Relaxed structures: Fm-3m CaO(100) on Fm-3m BaTe(100)

2 cells of CaO(100) on 1 of BaTe(100), with [010] along [011]; the film is strained by +3.6% and +3.6% in the plane and −1.5% along its normal. The learned potential PET-MAD placed the film on the substrate, for up to three pairs of terminations. DFT then relaxed up to 6 Å on each side of the interface, with the rest of the substrate held and the rest of the film rigid, and the same atoms of each slab alone.

The interface (6 Ba, 16 Ca, 16 O and 6 Te atoms), relaxed in r2SCAN+rVV10:
44
Lattice="4.9642 0 0 0 4.9642 0 0 0 50.4" pbc="T T F"
Te 0.005 0.005 6.672
Ba 2.488 2.485 6.751
Ba 0.006 0.006 10.152
Te 2.486 2.489 10.173
Te 0 0 13.674
Ba 2.482 2.482 13.674
Ba 0 0 17.185
Te 2.482 2.482 17.185
Te 0.001 0.004 20.685
Ba 2.483 2.486 20.682
Ba 0.007 0.02 24.184
Te 2.484 2.491 24.214
O 0.025 0.058 27.096
Ca 2.51 0.062 27.284
Ca 0.031 2.543 27.286
O 2.512 2.557 27.476
Ca 0.028 0.062 29.614
O 2.51 0.067 29.614
O 0.029 2.545 29.614
Ca 2.512 2.545 29.657
O 0.029 0.065 31.982
Ca 2.511 0.065 31.982
Ca 0.029 2.547 31.982
O 2.511 2.547 31.982
Ca 0.029 0.065 34.343
O 2.511 0.065 34.343
O 0.029 2.547 34.343
Ca 2.511 2.547 34.343
O 0.029 0.065 36.705
Ca 2.511 0.065 36.705
Ca 0.029 2.547 36.705
O 2.511 2.547 36.705
Ca 0.029 0.065 39.067
O 2.511 0.065 39.067
O 0.029 2.547 39.067
Ca 2.511 2.547 39.067
O 0.026 0.063 41.419
Ca 2.514 0.066 41.425
Ca 0.032 2.548 41.425
O 2.508 2.545 41.419
Ca 0.03 0.063 43.74
O 2.51 0.06 43.72
O 0.028 2.542 43.72
Ca 2.512 2.545 43.74

The strained slab of Fm-3m CaO(100) alone (16 Ca and 16 O atoms), relaxed in r2SCAN+rVV10:
32
Lattice="4.9642 0 0 0 4.9642 0 0 0 30.24" pbc="T T F"
O 0.03 0.067 6.928
Ca 2.514 0.068 6.913
Ca 0.032 2.55 6.913
O 2.512 2.549 6.928
Ca 0.031 0.068 9.227
O 2.513 0.068 9.217
O 0.031 2.55 9.217
Ca 2.513 2.55 9.227
O 0.031 0.068 11.578
Ca 2.513 0.068 11.578
Ca 0.031 2.55 11.578
O 2.513 2.55 11.578
Ca 0.031 0.068 13.94
O 2.513 0.068 13.94
O 0.031 2.55 13.94
Ca 2.513 2.55 13.94
O 0.031 0.068 16.302
Ca 2.513 0.068 16.302
Ca 0.031 2.55 16.302
O 2.513 2.55 16.302
Ca 0.031 0.068 18.663
O 2.513 0.068 18.663
O 0.031 2.55 18.663
Ca 2.513 2.55 18.663
O 0.028 0.066 21.016
Ca 2.516 0.069 21.021
O 2.51 2.549 21.016
Ca 0.034 2.551 21.021
Ca 0.032 0.067 23.336
O 2.512 0.064 23.316
O 0.03 2.546 23.316
Ca 2.514 2.549 23.336
